Relaxed crystal structures

Be3ZrS4 (P3m1), relaxed in r2SCAN:
{"group": "P3m1", "cell": {"a": 3.462, "c": 11.866}, "sites": [["Zr", "1c", "2/3", "1/3", 0], ["S", "1a", 0, 0, 0.1608], ["Be", "1b", "1/3", "2/3", 0.2193], ["S", "1b", "1/3", "2/3", 0.3948], ["Be", "1c", "2/3", "1/3", 0.4558], ["S", "1c", "2/3", "1/3", 0.6308], ["Be", "1a", 0, 0, 0.6909], ["S", "1a", 0, 0, 0.8658]]}

Zr2CS (R3m), relaxed in r2SCAN:
{"group": "R3m", "cell": {"a": 3.41, "c": 18.464}, "sites": [["C", "3a", 0, 0, 0], ["S", "3a", 0, 0, 0.1707], ["Zr", "3a", 0, 0, 0.4049], ["Zr", "3a", 0, 0, 0.6036]]}

Zr2CS (P63/mmc), relaxed in r2SCAN:
{"group": "P6_3/mmc", "cell": {"a": 3.376, "c": 12.545}, "sites": [["Zr", "4f", "1/3", "2/3", 0.1012], ["S", "2b", 0, 0, 0.25], ["C", "2a", 0, 0, 0]]}

Zr2CS (P-6m2), relaxed in r2SCAN:
{"group": "P-6m2", "cell": {"a": 3.412, "c": 12.31}, "sites": [["S", "1e", "2/3", "1/3", 0], ["Zr", "2h", "1/3", "2/3", 0.1501], ["C", "2g", 0, 0, 0.2438], ["Zr", "2i", "2/3", "1/3", 0.3517], ["S", "1b", 0, 0, 0.5]]}

Zr2CS (R-3m), relaxed in r2SCAN:
{"group": "R-3m", "cell": {"a": 3.401, "c": 37.123}, "sites": [["C", "3a", 0, 0, 0], ["C", "3b", 0, 0, 0.5], ["Zr", "6c", 0, 0, 0.3001], ["Zr", "6c", 0, 0, 0.2006], ["S", "6c", 0, 0, 0.4161]]}
